Relaxed structures: R-3m Sr2NBr(10-14) on P21/c Pb2O3(10-1)

3 cells of Sr2NBr(10-14) on 2 of Pb2O3(10-1), with [20-2-1] along [101]; the film is strained by −1.0% and −3.8% in the plane and +1.4% along its normal. The learned potential PET-MAD placed the film on the substrate, for up to three pairs of terminations. DFT then relaxed up to 6 Å on each side of the interface, with the rest of the substrate held and the rest of the film rigid, and the same atoms of each slab alone.

The strained slab of R-3m Sr2NBr(10-14) alone (21 Br, 21 N and 42 Sr atoms), relaxed in r2SCAN+rVV10:
84
Lattice="0 8.4903 0 -11.3174 0 0 0 0 32" pbc="T T F"
Br -9.757 3.957 6.992
Br -5.984 3.957 6.992
Br -2.212 3.957 6.993
Sr -7.87 1.329 7.083
Sr -4.098 1.328 7.082
Sr -0.325 1.328 7.082
Sr -7.87 6.502 7.526
Sr -4.097 6.502 7.527
Sr -0.325 6.502 7.526
N -9.756 8.256 7.511
N -5.984 8.255 7.511
N -2.211 8.255 7.511
Sr -9.756 8.081 9.99
Sr -5.983 8.081 9.989
Sr -2.211 8.081 9.989
Br -7.869 2.134 10.137
Br -4.097 2.134 10.137
Br -0.324 2.134 10.137
N -7.869 6.328 10.162
N -4.096 6.328 10.162
N -0.324 6.328 10.162
Sr -9.755 4.634 10.386
Sr -5.982 4.634 10.386
Sr -2.21 4.634 10.386
Sr -7.868 6.268 12.819
Sr -4.096 6.268 12.819
Sr -0.323 6.268 12.819
Br -9.754 0.306 13.079
Br -5.982 0.306 13.079
Br -2.209 0.306 13.079
N -9.754 4.551 13.079
N -5.982 4.551 13.079
N -2.209 4.551 13.079
Sr -7.868 2.833 13.339
Sr -4.096 2.833 13.339
Sr -0.323 2.833 13.339
Sr -9.754 4.492 15.742
Sr -5.982 4.492 15.742
Sr -2.209 4.492 15.742
N -7.868 2.774 16.003
N -4.096 2.774 16.003
N -0.323 2.774 16.003
Br -7.868 7.02 16.003
Br -4.096 7.02 16.003
Br -0.323 7.02 16.003
Sr -9.754 1.057 16.263
Sr -5.982 1.057 16.263
Sr -2.209 1.057 16.263
Sr -7.868 2.716 18.666
Sr -4.096 2.716 18.666
Sr -0.323 2.716 18.666
N -9.754 0.998 18.927
N -5.982 0.998 18.927
N -2.209 0.998 18.927
Br -9.754 5.244 18.927
Br -5.982 5.244 18.927
Br -2.209 5.244 18.927
Sr -7.868 7.771 19.187
Sr -4.096 7.771 19.187
Sr -0.323 7.771 19.187
Sr -9.753 0.908 21.622
Sr -5.981 0.908 21.622
Sr -2.208 0.908 21.622
N -7.869 7.699 21.833
N -4.096 7.699 21.833
N -0.324 7.699 21.833
Br -7.868 3.411 21.852
Br -4.096 3.411 21.852
Br -0.323 3.411 21.852
Sr -9.755 5.954 22.026
Sr -5.982 5.954 22.026
Sr -2.21 5.954 22.026
N -9.755 5.767 24.514
N -5.983 5.767 24.514
N -2.211 5.767 24.514
Sr -7.868 7.527 24.491
Sr -4.096 7.527 24.491
Sr -0.323 7.527 24.491
Br -9.757 1.582 24.985
Br -5.984 1.582 24.985
Br -2.212 1.582 24.985
Sr -7.865 4.223 24.951
Sr -4.093 4.223 24.951
Sr -0.32 4.223 24.951
